Relaxed structures: ScZr3Ru4

In ScZr3Ru4, one Sc atom in 4 was replaced by Mg or Nb. All runs used one cell of 32 atoms, in which the atoms and the lattice relaxed.

ScZr3Ru4 (R-3m), relaxed in r2SCAN+rVV10:
{"group": "R-3m", "cell": {"a": 4.575, "c": 22.402}, "sites": [["Ru", "6c", 0, 0, 0.1257], ["Ru", "6c", 0, 0, 0.3758], ["Sc", "3a", 0, 0, 0], ["Zr", "3b", 0, 0, 0.5], ["Zr", "6c", 0, 0, 0.2518]]}

Mg substituting for Sc in ScZr3Ru4 (R-3m), 1 in 4, relaxed in r2SCAN:
{"group": "R-3m", "cell": {"a": 9.161, "c": 22.414}, "sites": [["Mg", "3a", 0, 0, 0], ["Ru", "6c", 0, 0, 0.1266], ["Ru", "6c", 0, 0, 0.3761], ["Ru", "18h", 0.0007, 0.5003, 0.1259], ["Ru", "18h", 0.0024, 0.5012, 0.3763], ["Sc", "9e", 0, 0.5, 0], ["Zr", "3b", 0, 0, 0.5], ["Zr", "6c", 0, 0, 0.2517], ["Zr", "9d", 0, 0.5, 0.5], ["Zr", "18h", 0.004, 0.502, 0.7472]]}

Mg substituting for Sc in ScZr3Ru4 (R-3m), 1 in 4, relaxed in PBEsol:
{"group": "R-3m", "cell": {"a": 9.087, "c": 22.227}, "sites": [["Mg", "3a", 0, 0, 0], ["Ru", "6c", 0, 0, 0.1266], ["Ru", "6c", 0, 0, 0.376], ["Ru", "18h", 0.0007, 0.5004, 0.1257], ["Ru", "18h", 0.0027, 0.5013, 0.3762], ["Sc", "9e", 0, 0.5, 0], ["Zr", "3b", 0, 0, 0.5], ["Zr", "6c", 0, 0, 0.2517], ["Zr", "9d", 0, 0.5, 0.5], ["Zr", "18h", 0.0038, 0.5019, 0.7473]]}

Mg substituting for Sc in ScZr3Ru4 (R-3m), 1 in 4, relaxed in r2SCAN+rVV10:
{"group": "R-3m", "cell": {"a": 9.134, "c": 22.349}, "sites": [["Mg", "3a", 0, 0, 0], ["Ru", "6c", 0, 0, 0.1265], ["Ru", "6c", 0, 0, 0.376], ["Ru", "18h", 0.0007, 0.5003, 0.1258], ["Ru", "18h", 0.0023, 0.5012, 0.3762], ["Sc", "9e", 0, 0.5, 0], ["Zr", "3b", 0, 0, 0.5], ["Zr", "6c", 0, 0, 0.2517], ["Zr", "9d", 0, 0.5, 0.5], ["Zr", "18h", 0.004, 0.502, 0.7472]]}

Nb substituting for Sc in ScZr3Ru4 (R-3m), 1 in 4, relaxed in r2SCAN:
{"group": "R-3m", "cell": {"a": 9.17, "c": 22.468}, "sites": [["Nb", "3a", 0, 0, 0], ["Ru", "6c", 0, 0, 0.1233], ["Ru", "6c", 0, 0, 0.3752], ["Ru", "18h", 0.0016, 0.5008, 0.8745], ["Ru", "18h", 0.0067, 0.5033, 0.6251], ["Sc", "9e", 0, 0.5, 0], ["Zr", "3b", 0, 0, 0.5], ["Zr", "6c", 0, 0, 0.2518], ["Zr", "9d", 0, 0.5, 0.5], ["Zr", "18h", 0.0017, 0.5008, 0.2513]]}

Nb substituting for Sc in ScZr3Ru4 (R-3m), 1 in 4, relaxed in PBEsol:
{"group": "R-3m", "cell": {"a": 9.093, "c": 22.277}, "sites": [["Nb", "3a", 0, 0, 0], ["Ru", "6c", 0, 0, 0.1234], ["Ru", "6c", 0, 0, 0.3751], ["Ru", "18h", 0.0015, 0.5007, 0.8746], ["Ru", "18h", 0.0059, 0.503, 0.6251], ["Sc", "9e", 0, 0.5, 0], ["Zr", "3b", 0, 0, 0.5], ["Zr", "6c", 0, 0, 0.2517], ["Zr", "9d", 0, 0.5, 0.5], ["Zr", "18h", 0.0016, 0.5008, 0.2513]]}

Nb substituting for Sc in ScZr3Ru4 (R-3m), 1 in 4, relaxed in r2SCAN+rVV10:
{"group": "R-3m", "cell": {"a": 9.143, "c": 22.402}, "sites": [["Nb", "3a", 0, 0, 0], ["Ru", "6c", 0, 0, 0.1233], ["Ru", "6c", 0, 0, 0.3752], ["Ru", "18h", 0.0016, 0.5008, 0.8745], ["Ru", "18h", 0.0064, 0.5032, 0.6251], ["Sc", "9e", 0, 0.5, 0], ["Zr", "3b", 0, 0, 0.5], ["Zr", "6c", 0, 0, 0.2518], ["Zr", "9d", 0, 0.5, 0.5], ["Zr", "18h", 0.0017, 0.5009, 0.2513]]}
